Relaxed point defects in GeGa5Ti2 (P-4m2)

Each is one defect in a periodic cell, named by the atoms that it adds and removes. Nearby atoms may have rearranged, and its site needn't be the most stable one. Unless it was free, the lattice is the bulk crystal's, which may come from another functional.

One interstitial H atom (Ga20Ge4HTi8), relaxed in PBEsol with the lattice free:
33
Lattice="0 -7.5142 0 -3.7691 3.7571 -8.6419 15.087 -15.0284 17.2792" pbc="T T T"
Ga -1.849 -3.758 -6.389
Ga -1.849 -0.006 -6.389
Ga -1.847 -5.639 -4.298
Ga -1.854 -1.882 -4.349
Ga 0.135 -1.882 -2.371
Ga 0.021 -5.639 -2.23
Ti 1.924 -7.504 -2.087
Ti 1.924 -3.775 -2.087
Ga 1.917 -9.397 0.016
Ge 0.033 -7.522 0.02
Ga 1.919 -5.639 0.015
Ge 0.033 -3.757 0.02
Ti 3.811 -5.639 2.119
Ti 3.794 -9.397 2.159
Ga 5.696 -11.283 2.312
Ga 5.696 -7.51 2.312
Ga 5.71 -13.154 4.294
Ga 3.8 -11.262 4.328
Ga 3.8 -7.531 4.328
Ga 5.694 -9.397 4.364
Ga 7.516 -13.154 6.316
Ga 7.599 -9.397 6.412
Ti 9.473 -14.99 6.554
Ti 9.473 -11.318 6.554
H 9.658 -13.154 7.083
Ga 9.465 -16.911 8.672
Ge 7.576 -15.027 8.656
Ge 7.576 -11.281 8.656
Ga 9.447 -13.154 8.879
Ti 11.352 -16.911 10.76
Ti 11.361 -13.154 10.791
Ga 11.361 -18.805 12.974
Ga 11.361 -15.016 12.974
